Relaxed point defects in Cd2Sb2O7 (Imma)

Each is one defect in a periodic cell, named by the atoms that it adds and removes. Nearby atoms may have rearranged, and its site needn't be the most stable one. Unless it was free, the lattice is the bulk crystal's, which may come from another functional.

O in place of one Sb atom (Cd16O57Sb15, charge -5), loosely relaxed in r2SCAN+rVV10:
88
Lattice="7.2277 0 -7.3573 7.2277 0 7.3573 7.2277 -10.2015 0" pbc="T T T"
Sb 10.859 -5.03 -7.27
O 7.172 -1.086 -5.578
Sb 12.633 -7.641 -5.484
O 10.81 -4.071 -5.491
Cd 9.084 -2.509 -5.536
O 10.827 -7.653 -4.755
O 12.891 -9.199 -4.36
O 15.906 -9.16 -4.172
O 8.746 -6.42 -4.006
O 12.934 -6.466 -3.935
Sb 7.224 -0.08 -3.81
Cd 10.856 -5.211 -3.612
Sb 7.301 -5.159 -3.524
Sb 14.453 -5.219 -3.516
O 8.53 -1.549 -3.428
O 5.72 -1.315 -3.347
O 8.882 -4.116 -2.958
O 12.921 -4.107 -2.931
O 10.868 -2.478 -2.565
Cd 16.175 -7.82 -2.281
O 14.305 -9.304 -2.043
O 10.869 -9.171 -1.872
O 18.085 -9.118 -1.899
Cd 12.643 -7.66 -1.805
O 7.276 -5.965 -1.756
Sb 5.445 -2.562 -1.845
Sb 9.058 -2.534 -1.849
Sb 12.66 -2.519 -1.816
O 14.419 -6.159 -1.728
O 10.974 -5.99 -1.565
Cd 9.169 -7.497 -1.18
O 7.248 -2.617 -1.11
O 14.478 -2.475 -1.112
O 9.25 -0.91 -0.811
O 12.358 -0.979 -0.662
O 2.2 -1.179 -0.569
O 5.186 -1.042 -0.632
O 16.565 -3.834 -0.355
O 5.042 -3.701 -0.306
O 12.338 -3.688 -0.257
Sb 18.02 -10.091 -0.156
O 9.53 -3.527 -0.245
Cd 7.455 -10.154 -0.058
Sb 10.888 -10.112 -0.078
O 7.184 -7.945 -0.115
Cd 14.448 -10.1 -0.025
Cd 14.493 -5.139 0.155
Sb 10.858 -4.976 0.179
O 16.52 -8.869 0.333
O 12.376 -8.803 0.311
Cd 7.358 -5.167 0.254
O 19.315 -8.753 0.382
O 9.502 -9.002 0.5
O 16.604 -6.176 0.641
O 9.384 -6.056 0.621
O 5.148 -6.074 0.733
O 12.402 -6.052 0.758
O 14.441 -7.545 1.171
O 7.275 -7.49 1.29
O 10.773 -0.942 1.546
O 3.727 -1.029 1.627
O 7.324 -1.101 1.785
Sb 12.61 -7.625 1.905
Sb 16.254 -7.647 1.854
Cd 5.422 -2.569 1.861
Cd 9.055 -2.612 1.938
Cd 12.67 -2.586 1.925
O 10.891 -4.011 1.965
O 7.138 -4.111 2.145
O 14.57 -4.144 2.107
O 10.928 -7.62 2.751
O 12.984 -9.281 2.885
O 15.974 -9.178 2.999
Cd 10.736 -9.882 3.358
O 13.159 -6.507 3.441
O 8.602 -6.414 3.362
Sb 7.251 -0.127 3.543
Cd 18.048 -10.194 3.568
Cd 10.656 -5.49 3.585
O 5.882 -1.492 3.944
O 8.781 -1.316 4.025
O 12.991 -3.986 4.231
O 8.719 -3.985 4.278
O 10.867 -2.583 4.815
O 14.372 -9.398 5.219
Sb 9.062 -2.571 5.519
Cd 12.735 -7.618 5.601
O 10.958 -5.996 5.744

O in place of one Sb atom (Cd16O57Sb15, charge +2, atomic moments summing to 0.7 μB), relaxed in r2SCAN+rVV10:
88
Lattice="7.2277 0 -7.3573 7.2277 0 7.3573 7.2277 -10.2015 0" pbc="T T T"
O 7.188 -1.482 -5.867
O 10.91 -4.122 -5.596
Sb 12.642 -7.643 -5.488
Cd 9.131 -2.581 -5.51
O 10.862 -7.766 -4.728
O 8.757 -6.348 -4.088
O 12.99 -6.422 -4.024
O 12.898 -9.145 -3.843
O 15.999 -8.905 -3.821
O 6.424 -0.072 -3.825
Cd 10.765 -0.007 -3.688
Cd 10.833 -5.051 -3.639
Sb 14.467 -5.111 -3.635
O 8.842 -1.285 -3.555
O 5.566 -1.115 -3.581
O 8.725 -3.943 -3.213
O 12.964 -3.93 -3.211
O 10.879 -2.667 -2.589
Sb 9.046 -2.459 -1.99
Cd 8.988 -7.603 -1.866
O 7.208 -6.078 -1.931
O 14.489 -5.994 -1.889
Sb 5.41 -2.558 -1.874
Cd 16.367 -7.595 -1.791
Sb 12.652 -2.575 -1.821
O 10.714 -9.113 -1.725
O 18.205 -9.141 -1.696
Cd 12.554 -7.49 -1.685
O 10.757 -6.058 -1.724
O 14.423 -8.705 -1.517
O 7.227 -2.353 -1.283
O 14.465 -2.622 -1.115
O 5.138 -1.008 -0.765
O 9.34 -1.052 -0.683
O 16.662 -3.875 -0.458
O 9.284 -3.8 -0.48
O 2.142 -1.176 -0.52
O 12.326 -1.196 -0.487
O 12.276 -3.893 -0.422
O 5.171 -3.836 -0.434
Sb 10.849 -10.183 -0.034
Sb 18.075 -10.199 -0.003
Cd 7.247 -10.114 0.002
Sb 3.681 -5.081 0.016
Cd 7.274 -5.09 0.002
Sb 10.737 -5.08 0.006
Cd 14.482 -5.094 0.021
Cd 7.248 -0.095 -0.043
O 12.324 -8.966 0.437
O 16.599 -8.983 0.468
O 9.284 -6.356 0.502
O 5.171 -6.305 0.493
O 12.267 -6.272 0.463
O 16.668 -6.29 0.5
O 9.336 -9.133 0.661
O 19.598 -9.145 0.692
O 14.463 -7.551 1.11
O 7.229 -7.812 1.252
Cd 12.55 -2.695 1.694
O 10.721 -1.05 1.697
O 3.769 -1.034 1.653
Sb 12.65 -7.632 1.818
Sb 16.271 -7.647 1.84
O 10.75 -4.127 1.754
O 14.48 -4.205 1.938
Cd 8.991 -2.593 1.867
O 7.207 -1.048 1.921
Sb 9.044 -7.719 1.954
O 7.21 -4.16 1.964
Cd 5.441 -2.589 1.952
O 10.869 -7.577 2.591
O 12.925 -9.03 3.164
O 15.88 -9.028 3.162
O 12.968 -6.321 3.249
O 8.729 -6.322 3.281
Cd 17.848 -10.185 3.67
Cd 10.842 -5.137 3.669
Sb 14.468 -5.122 3.666
Sb 7.173 -0.015 3.661
O 8.753 -3.891 4.116
O 12.978 -3.849 4.084
O 5.707 -1.221 4.143
O 8.664 -1.208 4.145
O 10.858 -2.499 4.723
O 14.433 -9.177 5.391
Cd 12.668 -7.625 5.4
Sb 9.047 -2.557 5.514
O 10.92 -6.053 5.636

O in place of one Sb atom (Cd16O57Sb15, charge -2, atomic moments summing to 0.9 μB), loosely relaxed in r2SCAN+rVV10:
88
Lattice="7.2277 0 -7.3573 7.2277 0 7.3573 7.2277 -10.2015 0" pbc="T T T"
O 7.174 -1.445 -5.816
O 10.853 -4.091 -5.628
Sb 12.675 -7.705 -5.464
Cd 9.028 -2.526 -5.415
O 10.872 -7.734 -4.726
O 13.001 -6.356 -4.1
O 8.761 -6.402 -4.018
O 12.836 -9.079 -3.861
O 16.016 -8.828 -3.949
Cd 10.843 -5.059 -3.67
O 6.513 -0.007 -3.69
Cd 10.555 -0.002 -3.684
Sb 7.247 -5.16 -3.637
O 5.595 -1.133 -3.51
O 8.794 -1.387 -3.424
O 12.969 -3.885 -3.28
O 8.736 -4.084 -3.05
O 10.87 -2.777 -2.535
Cd 16.253 -7.678 -1.956
O 14.546 -5.92 -1.973
O 7.173 -6.14 -1.883
Sb 12.652 -2.578 -1.85
Sb 5.445 -2.496 -1.899
Sb 9.035 -2.519 -1.925
Cd 9.012 -7.635 -1.796
Cd 12.628 -7.56 -1.756
O 10.732 -9.173 -1.719
O 18.159 -9.206 -1.714
O 10.864 -6.066 -1.74
O 14.402 -8.754 -1.548
O 14.471 -2.603 -1.189
O 7.226 -2.496 -1.167
O 16.617 -3.936 -0.558
O 5.14 -1.079 -0.617
O 9.32 -1.11 -0.593
O 5.104 -3.856 -0.507
O 12.36 -3.919 -0.453
O 2.173 -1.226 -0.509
O 12.286 -1.231 -0.506
O 9.346 -3.813 -0.403
Sb 10.836 -10.186 -0.009
Cd 14.474 -10.175 -0.014
Sb 3.645 -5.096 0
Cd 7.25 -5.107 0.003
Sb 10.822 -5.096 0.002
Cd 14.507 -5.104 0.005
Sb 10.837 -0.008 -0.005
Cd 14.475 -0.031 -0.001
O 9.347 -6.374 0.412
O 12.282 -8.957 0.489
O 16.631 -8.966 0.495
O 5.102 -6.332 0.518
O 12.359 -6.271 0.462
O 9.319 -9.079 0.573
O 19.599 -9.11 0.595
O 16.62 -6.255 0.565
O 7.226 -7.687 1.16
O 14.471 -7.584 1.186
O 10.863 -4.13 1.746
O 3.704 -0.989 1.698
O 10.735 -1.021 1.704
Sb 12.652 -7.624 1.846
Cd 9.013 -2.567 1.795
Cd 12.624 -2.637 1.753
Sb 9.034 -7.683 1.922
Sb 16.286 -7.652 1.872
O 7.17 -4.072 1.887
Cd 5.401 -2.521 1.874
O 7.2 -0.982 1.92
O 14.547 -4.28 1.981
O 10.87 -7.43 2.536
O 8.738 -6.13 3.068
O 12.9 -9.003 3.212
O 15.895 -9.036 3.188
O 12.973 -6.329 3.287
Sb 7.246 -5.049 3.641
Cd 17.917 -10.198 3.672
Cd 10.845 -5.14 3.674
Sb 7.158 -0.003 3.671
O 8.755 -3.803 4.019
O 13.002 -3.859 4.111
O 5.676 -1.214 4.126
O 8.672 -1.17 4.153
O 10.871 -2.486 4.72
O 14.424 -9.227 5.422
Cd 12.629 -7.683 5.476
Sb 9.058 -2.549 5.479
O 10.856 -6.104 5.633

O in place of one Sb atom (Cd16O57Sb15, charge -4, atomic moments summing to 0.9 μB), loosely relaxed in r2SCAN+rVV10:
88
Lattice="7.2277 0 -7.3573 7.2277 0 7.3573 7.2277 -10.2015 0" pbc="T T T"
Sb 10.873 -5.049 -7.262
O 7.18 -1.093 -5.577
Sb 12.584 -7.653 -5.464
O 10.834 -4.079 -5.493
Cd 9.081 -2.527 -5.54
O 10.806 -7.665 -4.739
O 12.887 -9.207 -4.364
O 15.85 -9.114 -4.223
O 12.953 -6.472 -3.953
O 8.737 -6.427 -3.98
Sb 7.223 -0.088 -3.805
Cd 10.854 -5.168 -3.598
Sb 7.281 -5.175 -3.51
Sb 14.466 -5.208 -3.528
O 8.608 -1.488 -3.424
O 5.748 -1.341 -3.351
O 8.835 -4.114 -2.931
O 12.943 -4.102 -2.944
O 10.872 -2.545 -2.568
Cd 16.165 -7.799 -2.277
O 14.318 -9.313 -2.041
O 10.885 -9.17 -1.878
O 18.069 -9.117 -1.894
Cd 12.663 -7.653 -1.787
Sb 5.44 -2.563 -1.837
Sb 9.066 -2.52 -1.846
Sb 12.66 -2.536 -1.813
O 14.433 -6.159 -1.739
O 7.249 -6.049 -1.74
O 11.004 -5.978 -1.584
Cd 9.221 -7.48 -1.291
O 7.251 -2.613 -1.11
O 14.48 -2.468 -1.105
O 9.264 -0.912 -0.787
O 12.351 -0.988 -0.668
O 2.196 -1.193 -0.563
O 5.178 -1.053 -0.621
O 16.583 -3.844 -0.354
O 5.064 -3.728 -0.306
O 12.347 -3.699 -0.252
O 9.525 -3.517 -0.242
Sb 10.872 -10.116 -0.089
Sb 18.031 -10.086 -0.144
Cd 0.189 -0.046 -0.108
Cd 14.452 -10.105 -0.022
O 7.284 -7.901 -0.003
Cd 14.488 -5.145 0.156
Cd 7.377 -4.997 0.164
Sb 10.851 -4.976 0.166
O 12.352 -8.819 0.323
O 9.439 -9.003 0.42
O 16.55 -8.862 0.357
O 19.408 -8.778 0.359
O 9.34 -6.043 0.531
O 16.607 -6.173 0.669
O 5.192 -6.116 0.707
O 12.386 -6.073 0.741
O 14.431 -7.563 1.164
O 7.322 -7.515 1.31
O 3.706 -1.006 1.628
O 10.792 -0.934 1.556
O 7.314 -1.083 1.804
Sb 12.599 -7.634 1.901
Sb 16.234 -7.647 1.87
Cd 9.061 -2.59 1.948
Cd 12.667 -2.598 1.922
Cd 5.42 -2.544 1.873
O 10.881 -4.022 1.957
O 14.557 -4.16 2.12
O 7.142 -4.102 2.131
O 10.913 -7.629 2.736
O 12.974 -9.256 2.936
O 15.96 -9.167 3.031
Cd 10.687 -9.866 3.356
O 13.132 -6.5 3.431
O 8.623 -6.393 3.357
Cd 10.67 -5.485 3.592
Sb 7.24 -0.114 3.569
Cd 10.811 -0.013 3.581
O 5.862 -1.467 3.968
O 8.762 -1.303 4.051
O 8.73 -3.977 4.268
O 12.974 -4.016 4.268
O 10.869 -2.554 4.807
O 14.372 -9.35 5.259
Cd 12.686 -7.644 5.536
Sb 9.067 -2.582 5.524
O 10.943 -6.021 5.755

Cd in place of one O atom (Cd17O55Sb16, charge +2), loosely relaxed in r2SCAN+rVV10:
88
Lattice="7.2277 0 -7.3573 7.2277 0 7.3573 7.2277 -10.2015 0" pbc="T T T"
Cd 14.458 -10.165 -7.242
O 10.798 -4.166 -5.815
Sb 12.654 -7.619 -5.498
Cd 8.997 -2.558 -5.476
O 7.23 -0.902 -5.221
O 10.857 -7.527 -4.772
O 8.734 -6.126 -4.336
O 13.024 -6.06 -4.328
O 13.059 -8.682 -3.874
O 15.867 -8.69 -3.878
Cd 10.836 -5.104 -3.797
Sb 14.46 -10.083 -3.536
O 12.925 -3.584 -3.541
Cd 3.556 -0.036 -3.549
Cd 10.902 -0.033 -3.549
O 8.685 -3.686 -3.383
O 5.688 -0.934 -2.96
O 8.773 -0.938 -2.961
O 10.839 -2.447 -2.556
Cd 14.456 -6.922 -2.523
O 7.23 -5.996 -2.138
Cd 8.951 -7.591 -1.896
O 10.79 -6.21 -1.891
Sb 12.648 -2.545 -1.861
Sb 5.425 -2.511 -1.838
Sb 9.036 -2.512 -1.837
O 14.463 -9.081 -1.729
O 10.593 -9.406 -1.536
O 18.322 -9.405 -1.535
Cd 12.218 -7.97 -1.507
Cd 16.694 -7.972 -1.505
O 14.458 -2.804 -1.224
O 7.23 -2.474 -1.112
O 12.358 -4.183 -0.863
O 16.557 -4.185 -0.867
O 5.138 -4.052 -0.683
O 9.321 -4.052 -0.681
O 5.029 -1.343 -0.294
O 9.43 -1.343 -0.293
Cd 7.228 -5.133 -0.18
Cd 14.457 -5.104 -0.206
O 2.068 -1.461 -0.234
O 12.393 -1.46 -0.232
Sb 10.838 -5.189 -0.147
Cd 14.457 -10.198 0.153
Sb 3.511 -0.155 0.191
Sb 10.949 -0.156 0.191
O 5.075 -6.466 0.313
O 9.384 -6.464 0.315
O 12.346 -6.442 0.312
O 16.57 -6.443 0.313
O 12.233 -9.115 0.613
O 16.682 -9.118 0.615
O 9.27 -9.223 0.797
O 19.646 -9.224 0.801
O 7.229 -7.632 1.125
O 14.458 -7.83 1.155
O 10.888 -4.166 1.545
O 7.23 -3.868 1.568
O 14.458 -4.06 1.741
Cd 5.349 -2.495 1.729
Cd 9.109 -2.495 1.73
Sb 9.033 -7.62 1.858
Sb 12.641 -7.64 1.852
Sb 16.274 -7.643 1.852
Cd 12.689 -2.56 1.881
O 3.576 -1.079 1.932
O 10.884 -1.081 1.932
O 7.229 -0.905 2.118
O 10.83 -7.522 2.583
O 8.657 -6.066 3.035
O 12.954 -6.124 3.022
Sb 7.228 -4.689 3.293
O 12.949 -8.853 3.358
O 15.965 -8.854 3.359
Sb 14.458 -4.972 3.517
Cd 10.849 -5.107 3.56
Sb 14.457 -10.083 3.812
O 8.762 -3.587 3.815
O 13.004 -3.684 3.974
O 5.744 -0.976 4.43
O 8.714 -0.978 4.428
O 10.849 -2.446 4.799
Cd 12.736 -7.591 5.46
O 10.896 -6.212 5.466
Sb 9.039 -2.546 5.494
O 14.457 -9.086 5.562
Sb 10.849 -5.19 7.209

Cd in place of one O atom (Cd17O55Sb16, charge +4), loosely relaxed in r2SCAN+rVV10:
88
Lattice="7.2277 0 -7.3573 7.2277 0 7.3573 7.2277 -10.2015 0" pbc="T T T"
O 10.8 -4.17 -5.681
Cd 9.005 -2.645 -5.529
Sb 12.624 -7.621 -5.398
O 7.315 -0.999 -5.315
O 10.811 -7.983 -4.85
O 8.772 -6.375 -4.183
O 13.084 -8.94 -4.063
O 16.064 -8.929 -4.042
O 12.537 -6.253 -3.991
Sb 14.202 -5.213 -3.763
Cd 10.821 -0.07 -3.661
Sb 14.537 -10.198 -3.608
Cd 11.043 -10.133 -3.593
Cd 10.703 -4.972 -3.614
O 12.973 -3.778 -3.378
O 8.678 -3.843 -3.214
O 5.775 -1.148 -3.124
O 8.818 -1.118 -3.057
O 10.828 -2.733 -2.532
O 14.52 -6.247 -2.14
Cd 9.009 -7.727 -2.012
O 7.255 -6.144 -2.027
O 14.505 -9.189 -1.888
Cd 12.611 -7.655 -1.858
Sb 5.428 -2.569 -1.847
Sb 9.052 -2.551 -1.762
Sb 12.641 -2.62 -1.849
O 10.802 -9.217 -1.683
O 18.235 -9.218 -1.694
Cd 16.341 -7.79 -1.674
O 10.717 -6.215 -1.75
O 14.479 -2.8 -1.241
O 7.239 -2.445 -1.028
O 2.028 -1.247 -0.683
O 12.4 -4.107 -0.637
O 16.611 -3.994 -0.594
O 5.118 -3.983 -0.545
O 9.348 -4.014 -0.473
O 4.965 -1.28 -0.447
O 9.689 -1.337 -0.374
O 12.503 -1.327 -0.368
Cd 7.143 -5.132 -0.154
Sb 10.915 -5.227 -0.081
Cd 14.508 -5.118 -0.144
Sb 18.346 -10.165 -0.006
Cd 14.063 -10.126 -0.047
Sb 18.07 -5.176 -0.025
Cd 14.502 -0.23 -0.027
Sb 3.452 -0.088 -0.019
O 12.405 -6.462 0.332
O 9.126 -9.005 0.42
O 16.554 -6.421 0.409
O 16.66 -9.156 0.479
O 19.906 -8.959 0.504
O 5.159 -6.35 0.509
O 12.048 -9.065 0.655
O 9.311 -6.19 0.673
O 14.42 -7.924 1.113
O 11.115 -4.253 1.676
O 3.391 -1.04 1.711
Cd 8.967 -0.973 1.726
Sb 16.24 -7.756 1.809
Sb 9.126 -7.725 1.829
O 7.029 -4.259 1.848
Cd 9.078 -3.646 1.802
Cd 5.281 -2.596 1.782
O 11.137 -0.839 1.797
Sb 12.627 -7.663 1.859
O 14.521 -4.173 1.855
Cd 12.758 -2.572 1.902
O 6.834 -0.851 1.948
O 7.376 -6.932 2.174
O 10.8 -7.32 2.654
O 13.039 -6.266 3.118
O 15.876 -9.173 3.155
O 12.817 -8.912 3.348
Sb 14.521 -5.111 3.611
Sb 14.276 -10.19 3.768
Cd 11.091 -5.107 3.757
O 8.749 -4.268 3.986
O 8.468 -1.44 3.957
O 13.058 -3.86 4.099
O 5.564 -1.128 4.272
O 10.844 -2.626 4.653
Sb 9.024 -2.71 5.345
O 14.479 -9.242 5.458
Cd 12.705 -7.653 5.496
O 10.883 -6.194 5.625

Cd in place of one O atom (Cd17O55Sb16, charge +3, atomic moments summing to 0.6 μB), loosely relaxed in r2SCAN+rVV10:
88
Lattice="7.2277 0 -7.3573 7.2277 0 7.3573 7.2277 -10.2015 0" pbc="T T T"
Cd 14.458 -10.179 -7.249
O 10.796 -4.166 -5.807
Sb 12.651 -7.618 -5.494
Cd 9 -2.55 -5.463
O 7.23 -0.908 -5.223
O 10.863 -7.488 -4.764
O 8.73 -6.118 -4.349
O 13.072 -6.063 -4.251
O 13.066 -8.682 -3.87
O 15.856 -8.687 -3.873
Cd 10.809 -5.091 -3.779
O 12.956 -3.594 -3.553
Sb 14.459 -10.11 -3.54
Cd 3.546 -0.042 -3.542
Cd 10.912 -0.039 -3.542
O 8.686 -3.692 -3.373
O 5.676 -0.935 -2.96
O 8.784 -0.937 -2.961
Cd 14.456 -7.042 -2.648
O 10.848 -2.475 -2.567
O 7.229 -6.025 -2.154
Cd 8.951 -7.602 -1.897
O 10.788 -6.22 -1.879
Sb 12.653 -2.552 -1.862
Sb 5.417 -2.513 -1.834
Sb 9.043 -2.514 -1.834
O 14.461 -9.098 -1.72
O 10.578 -9.405 -1.536
O 18.336 -9.404 -1.534
Cd 12.205 -7.975 -1.487
Cd 16.706 -7.976 -1.485
O 14.458 -2.825 -1.225
O 7.23 -2.467 -1.121
O 12.381 -4.207 -0.882
O 16.533 -4.208 -0.883
O 5.127 -4.055 -0.685
O 9.332 -4.055 -0.683
O 5.018 -1.337 -0.298
O 9.442 -1.336 -0.299
Cd 7.229 -5.129 -0.232
O 2.06 -1.468 -0.235
O 12.4 -1.468 -0.234
Sb 10.848 -5.185 -0.143
Cd 14.457 -5.083 -0.137
Sb 3.495 -0.153 0.188
Sb 10.965 -0.153 0.189
Cd 7.229 -0.003 0.161
O 5.07 -6.446 0.343
O 9.388 -6.445 0.344
O 12.376 -6.438 0.305
O 16.539 -6.438 0.306
O 12.213 -9.109 0.618
O 16.702 -9.11 0.62
O 9.253 -9.22 0.802
O 19.663 -9.222 0.806
O 7.23 -7.578 1.145
O 14.458 -7.849 1.156
O 7.23 -3.816 1.474
O 10.891 -4.167 1.551
Cd 5.328 -2.46 1.726
Cd 9.13 -2.459 1.726
O 14.458 -4.03 1.766
Sb 9.036 -7.619 1.863
Sb 12.644 -7.642 1.856
Sb 16.272 -7.643 1.856
Cd 12.687 -2.553 1.894
O 3.56 -1.069 1.933
O 10.9 -1.07 1.934
O 7.23 -0.912 2.119
O 10.825 -7.483 2.591
O 12.958 -6.117 3.007
O 8.611 -6.067 3.109
Sb 7.23 -4.638 3.169
O 12.941 -8.856 3.36
O 15.972 -8.856 3.361
Sb 14.458 -4.97 3.523
Cd 10.878 -5.093 3.578
Sb 14.457 -10.084 3.81
O 8.733 -3.596 3.804
O 13.002 -3.69 3.984
O 5.746 -0.991 4.418
O 8.712 -0.991 4.417
O 10.839 -2.474 4.79
Cd 12.735 -7.602 5.46
O 10.897 -6.221 5.478
Sb 9.034 -2.552 5.494
O 14.457 -9.097 5.561
Sb 10.838 -5.185 7.214

Cd in place of one Sb atom (Cd17O56Sb15, charge -3), relaxed in r2SCAN+rVV10:
88
Lattice="7.2277 0 -7.3573 7.2277 0 7.3573 7.2277 -10.2015 0" pbc="T T T"
O 7.228 -1.264 -5.653
O 10.781 -4.111 -5.62
Sb 12.633 -7.646 -5.473
Cd 9 -2.538 -5.465
O 10.808 -7.39 -4.842
O 12.961 -6.154 -4.258
O 12.743 -8.836 -3.987
O 16.167 -8.835 -3.988
O 8.68 -6.41 -4.034
Cd 10.842 -5.101 -3.678
Cd 3.687 -0.002 -3.678
Cd 7.228 0 -3.68
Cd 10.769 0.001 -3.68
Sb 7.227 -5.176 -3.613
O 5.518 -1.368 -3.37
O 8.941 -1.366 -3.37
O 13.003 -3.791 -3.322
O 8.722 -4.048 -3.097
O 10.875 -2.811 -2.515
O 14.456 -5.945 -2.007
Cd 12.683 -7.663 -1.892
Cd 16.227 -7.661 -1.893
O 7.227 -6.165 -1.853
Sb 5.404 -2.555 -1.882
Sb 9.05 -2.555 -1.884
Sb 12.655 -2.563 -1.851
Cd 9.047 -7.651 -1.81
O 10.748 -9.194 -1.711
O 18.162 -9.193 -1.71
O 14.456 -8.937 -1.705
O 10.902 -6.09 -1.736
O 7.227 -2.546 -1.172
O 14.455 -2.514 -1.156
O 5.126 -1.131 -0.567
O 9.33 -1.131 -0.567
O 12.397 -3.935 -0.486
O 16.514 -3.935 -0.484
O 2.18 -1.235 -0.49
O 12.275 -1.235 -0.491
O 5.081 -3.848 -0.404
O 9.374 -3.847 -0.405
Cd 14.456 -10.145 0.007
Cd 7.228 -5.1 0
Sb 10.87 -5.101 0
Cd 14.455 -5.1 0.001
Sb 18.04 -5.101 0.001
Cd 14.455 -0.056 -0.008
Sb 3.614 0.001 0
Sb 10.842 0.001 0
O 5.082 -6.353 0.407
O 9.373 -6.351 0.406
O 12.275 -8.965 0.489
O 16.636 -8.966 0.491
O 12.397 -6.265 0.486
O 16.513 -6.265 0.487
O 9.33 -9.069 0.566
O 19.581 -9.069 0.567
O 7.228 -7.656 1.173
O 14.456 -7.688 1.157
O 10.903 -4.112 1.737
O 3.708 -1.008 1.709
O 10.748 -1.008 1.71
Sb 12.654 -7.638 1.85
Cd 5.409 -2.551 1.81
Cd 9.047 -2.551 1.809
Sb 9.052 -7.646 1.882
Sb 16.257 -7.638 1.851
O 7.229 -4.037 1.854
Cd 12.684 -2.54 1.892
O 7.228 -0.981 1.937
O 14.454 -4.255 2.009
O 10.876 -7.392 2.515
O 8.723 -6.155 3.099
O 12.928 -9.04 3.187
O 15.983 -9.039 3.189
O 13.003 -6.41 3.322
Sb 7.228 -5.026 3.615
Cd 10.841 -5.101 3.679
Sb 7.228 0 3.679
O 8.681 -3.793 4.036
O 5.699 -1.162 4.168
O 8.755 -1.162 4.169
O 12.959 -4.049 4.261
O 10.807 -2.807 4.843
O 14.455 -9.22 5.42
Cd 12.636 -7.65 5.549
Sb 9.029 -2.563 5.507
O 10.78 -6.089 5.622

Cd in place of one Sb atom (Cd17O56Sb15, charge -2, atomic moments summing to 0.9 μB), relaxed in r2SCAN+rVV10:
88
Lattice="7.2277 0 -7.3573 7.2277 0 7.3573 7.2277 -10.2015 0" pbc="T T T"
O 10.799 -4.115 -5.617
O 7.228 -1.182 -5.588
Sb 12.631 -7.647 -5.471
Cd 9.034 -2.545 -5.461
O 10.804 -7.434 -4.836
O 12.952 -6.17 -4.235
O 8.672 -6.39 -4.076
O 12.762 -8.845 -3.977
O 16.148 -8.845 -3.977
Cd 10.842 -5.101 -3.678
Cd 3.668 -0.002 -3.678
Cd 7.228 0 -3.679
Cd 10.788 0.001 -3.68
Sb 7.227 -5.154 -3.633
O 5.536 -1.358 -3.381
O 8.921 -1.357 -3.381
O 13.011 -3.812 -3.28
O 8.732 -4.032 -3.121
O 10.879 -2.767 -2.521
O 14.456 -6.011 -1.991
Cd 12.649 -7.656 -1.897
Cd 16.261 -7.655 -1.897
O 7.227 -6.143 -1.875
Sb 5.403 -2.555 -1.885
Sb 9.052 -2.555 -1.887
O 14.456 -9.018 -1.77
Cd 9.039 -7.636 -1.826
Sb 12.659 -2.557 -1.832
O 10.738 -9.195 -1.715
O 18.172 -9.195 -1.715
O 10.884 -6.086 -1.739
O 7.228 -2.531 -1.185
O 14.455 -2.494 -1.108
O 5.127 -1.125 -0.579
O 9.329 -1.125 -0.579
O 12.388 -3.932 -0.474
O 16.523 -3.932 -0.473
O 2.162 -1.236 -0.452
O 12.293 -1.236 -0.454
O 5.088 -3.848 -0.411
O 9.367 -3.848 -0.413
Cd 14.455 -10.187 0.016
Cd 7.228 -5.1 0
Sb 10.86 -5.1 0.001
Cd 14.455 -5.1 0.001
Sb 18.051 -5.101 0.002
Sb 3.614 0.001 0
Sb 10.842 0.001 0
O 5.09 -6.352 0.414
O 9.367 -6.351 0.413
O 12.293 -8.963 0.451
O 16.618 -8.965 0.453
O 12.389 -6.267 0.475
O 16.522 -6.268 0.475
O 9.329 -9.075 0.577
O 19.582 -9.075 0.578
O 14.456 -7.707 1.109
O 7.228 -7.671 1.186
O 10.884 -4.115 1.74
O 3.718 -1.006 1.713
O 10.739 -1.006 1.714
Sb 12.658 -7.644 1.831
Sb 16.252 -7.644 1.832
Cd 5.417 -2.566 1.826
Cd 9.039 -2.565 1.825
Sb 9.053 -7.647 1.885
O 7.229 -4.059 1.876
Cd 12.65 -2.546 1.896
O 7.228 -1.004 1.947
O 14.455 -4.19 1.993
O 10.88 -7.436 2.521
O 8.733 -6.17 3.122
O 12.936 -9.042 3.17
O 15.975 -9.041 3.171
O 13.01 -6.391 3.281
Sb 7.229 -5.047 3.635
Cd 10.841 -5.101 3.679
Sb 7.228 -0.001 3.679
O 8.674 -3.812 4.078
O 12.949 -4.033 4.238
O 5.708 -1.161 4.185
O 8.747 -1.161 4.186
O 10.804 -2.763 4.837
O 14.455 -9.197 5.409
Cd 12.643 -7.636 5.533
Sb 9.024 -2.557 5.526
O 10.799 -6.085 5.619
Cd 7.228 -0.013 7.34
